Relaxed crystal structures

Li5O(O2)F (P3m1), relaxed in r2SCANh:
{"group": "P3m1", "cell": {"a": 3.165, "c": 9.057}, "sites": [["O", "1a", 0, 0, 0.087], ["O", "1a", 0, 0, 0.9205], ["O", "1c", "2/3", "1/3", 0.3744], ["F", "1b", "1/3", "2/3", 0.679], ["Li", "1b", "1/3", "2/3", 0.96], ["Li", "1c", "2/3", "1/3", 0.1625], ["Li", "1a", 0, 0, 0.33], ["Li", "1b", "1/3", "2/3", 0.4755], ["Li", "1c", "2/3", "1/3", 0.7399]]}

Li5CuO3 (P2/m), relaxed in r2SCANh:
{"group": "P2/m", "cell": {"a": 4.399, "b": 3.032, "c": 6.774, "beta": 104.59}, "sites": [["Cu", "1d", 0.5, 0, 0], ["Li", "1b", 0, 0.5, 0], ["Li", "2m", 0.2823, 0, 0.362], ["Li", "2n", 0.7545, 0.5, 0.3132], ["O", "2m", 0.875, 0, 0.1858], ["O", "1h", 0.5, 0.5, 0.5]]}

Li2O (P2/m), relaxed in r2SCANh:
{"group": "P2/m", "cell": {"a": 3.267, "b": 3.187, "c": 7.151, "beta": 95.54}, "sites": [["Li", "1d", 0.5, 0, 0], ["Li", "1b", 0, 0.5, 0], ["Li", "2m", 0.4656, 0, 0.34], ["Li", "2n", 0.9646, 0.5, 0.3405], ["O", "2m", 0.9401, 0, 0.1844], ["O", "1h", 0.5, 0.5, 0.5]]}

Li5CuO3 (Imm2), relaxed in r2SCANh:
{"group": "Imm2", "cell": {"a": 3.285, "b": 9.906, "c": 4.671}, "sites": [["O", "2a", 0, 0, 0], ["O", "4d", 0, 0.3263, 0.0343], ["Cu", "2b", 0, 0.5, 0.7811], ["Li", "2b", 0, 0.5, 0.2738], ["Li", "4d", 0, 0.1696, 0.2797], ["Li", "4d", 0, 0.1664, 0.7761]]}

Li3AgO2 (Ibam), relaxed in r2SCANh:
{"group": "Ibam", "cell": {"a": 4.915, "b": 9.621, "c": 5.263}, "sites": [["Ag", "4c", 0, 0, 0], ["Li", "4b", 0.5, 0, 0.25], ["Li", "8g", 0, 0.2499, 0.25], ["O", "8j", 0.3116, 0.1437, 0]]}
